Relaxed surfaces of Co5Al3 (Cmmm)

Miller indices refer to the conventional cell with roughly a = 5.7 Å, b = 8.0 Å, c = 4.0 Å. A slab's termination, or an adsorbate's site, needn't be the most stable one. Unless it was free, the lattice is the bulk crystal's, which may come from another functional.

A (001) slab (9 Al and 15 Co atoms, net moment 18.8 μB), relaxed in r2SCAN with the first 8 atoms held:
24
Lattice="4.9124 0 0 -1.6383 4.6311 0 0 0 24.0575" pbc="T T F"
Co 0 0 11.025
Co 2.456 0 11.025
Co -0.819 2.316 11.025
Al 1.637 2.316 11.025
Co 0.791 1.119 13.033
Al 3.264 1.165 13.033
Al 0.01 3.466 13.033
Co 2.483 3.512 13.033
Co 2.456 0 6.986
Co -0.819 2.316 6.986
Al 1.637 2.316 6.95
Co 0 0 7.138
Co 0.801 1.134 9.04
Al 3.265 1.165 8.994
Al 0.009 3.466 8.994
Co 2.473 3.497 9.04
Co 2.456 0 15.032
Co -0.819 2.316 15.032
Al 1.637 2.316 15.021
Co 0 0 15.068
Co 0.808 1.143 16.988
Co 2.466 3.488 16.988
Al 3.265 1.165 17.075
Al 0.009 3.466 17.075

A (010) slab (9 Al and 15 Co atoms, net moment 18.8 μB), relaxed in r2SCAN with the first 8 atoms held:
24
Lattice="4.015 0 0 0 5.6716 0 0 0 24.0611" pbc="T T F"
Al 0 0 11.021
Co 2.008 1.466 11.021
Co 0 2.836 11.021
Co 2.008 4.206 11.021
Al 2.008 0 13.014
Co 0 1.418 13.027
Al 2.008 2.836 13.04
Co 0 4.254 13.027
Al 0 2.836 6.921
Co 2.008 1.351 6.979
Co 2.008 4.32 6.979
Co 0 0 7.173
Al 2.008 0 9.017
Co 0 1.444 9.037
Al 2.008 2.836 8.972
Co 0 4.227 9.037
Co 0 0 15.044
Co 2.008 1.369 15.025
Al 0 2.836 15.029
Co 2.008 4.302 15.025
Co 0 1.402 16.974
Co 0 4.27 16.974
Al 2.008 0 17.088
Al 2.008 2.836 17.054

A (221) slab (18 Al and 30 Co atoms, net moment 36.5 μB), relaxed in r2SCAN:
48
Lattice="4.9124 0 0 1.6383 9.2698 0 0 0 24.1169" pbc="T T F"
Al 0.039 0.018 7.003
Co 2.467 0.065 7.036
Co 4.097 2.316 7.049
Al 3.251 4.595 6.991
Al 4.91 6.967 7.031
Co 0.819 4.598 7.095
Co 2.449 6.921 7.102
Co 1.633 2.301 7.212
Al 3.281 1.163 9.046
Co 1.626 5.784 9.015
Al 3.299 8.112 9.026
Co 0.813 1.136 9.098
Co 2.438 3.518 9.066
Al 4.899 3.469 9.057
Co 4.085 5.791 9.052
Co 5.774 8.092 9.094
Co 2.433 6.972 11.02
Co 4.096 9.268 11.048
Al 1.648 2.325 11.067
Co 4.121 2.302 11.085
Co 0.822 4.637 11.054
Al 3.278 4.647 11.07
Al 4.908 6.944 11.059
Co 6.548 9.261 11.06
Co 0.791 1.176 13.032
Al 3.272 8.101 13.047
Al 3.264 1.153 13.05
Co 2.454 3.479 13.069
Co 4.915 3.486 13.057
Al 1.643 5.804 13.058
Co 4.117 5.776 13.097
Co 5.729 8.111 13.063
Co 4.099 2.342 15.019
Co 5.689 4.655 15.023
Al 0.014 0.009 15.06
Al 1.632 2.315 15.071
Al 3.251 4.635 15.091
Co 2.466 6.957 15.065
Co 4.925 6.964 15.102
Co 4.112 9.23 15.051
Co 3.28 1.177 16.905
Co 4.102 5.826 17.015
Co 5.732 8.149 17.021
Co 0.815 1.162 17.068
Co 2.445 3.413 17.081
Al 4.874 3.46 17.114
Al 1.641 5.78 17.086
Al 3.3 8.153 17.126

A (110) slab (18 Al and 30 Co atoms, net moment 37.4 μB), relaxed in r2SCAN:
48
Lattice="4.9124 0 0 0 8.03 0 0 0 27.9134" pbc="T T F"
Al 1.72 0 7.083
Co 4.209 0 7.207
Al 3.259 2.091 8.141
Al 3.259 5.939 8.141
Co 0.777 2.015 8.271
Co 0.777 6.015 8.271
Co 2.335 4.015 9.266
Co 4.83 4.015 9.258
Co 0.069 0 9.384
Co 2.532 0 9.365
Al 1.646 1.994 10.507
Co 4.109 1.997 10.469
Al 1.646 6.036 10.507
Co 4.109 6.033 10.469
Co 0.782 4.015 11.587
Al 3.244 4.015 11.598
Co 0.846 0 11.694
Al 3.3 0 11.674
Co 2.427 2.014 12.839
Al 4.9 2.017 12.792
Co 2.427 6.016 12.839
Al 4.9 6.013 12.792
Co 1.615 4.015 13.929
Co 4.07 4.015 13.929
Co 1.661 0 13.985
Co 4.118 0 13.984
Co 0.85 2.001 15.074
Al 3.288 1.998 15.122
Co 0.85 6.029 15.074
Al 3.288 6.032 15.122
Co 2.43 4.015 16.22
Al 4.889 4.015 16.24
Al 0.032 0 16.316
Co 2.494 0 16.326
Al 1.63 2.021 17.407
Co 4.08 2.018 17.444
Al 1.63 6.009 17.407
Co 4.08 6.012 17.444
Co 0.745 4.015 18.548
Co 3.208 4.015 18.529
Co 0.941 0 18.648
Co 3.359 0 18.655
Co 2.5 2 19.643
Co 2.5 6.03 19.643
Al 0.018 1.924 19.773
Al 0.018 6.106 19.773
Co 3.98 4.015 20.707
Al 1.556 4.015 20.831
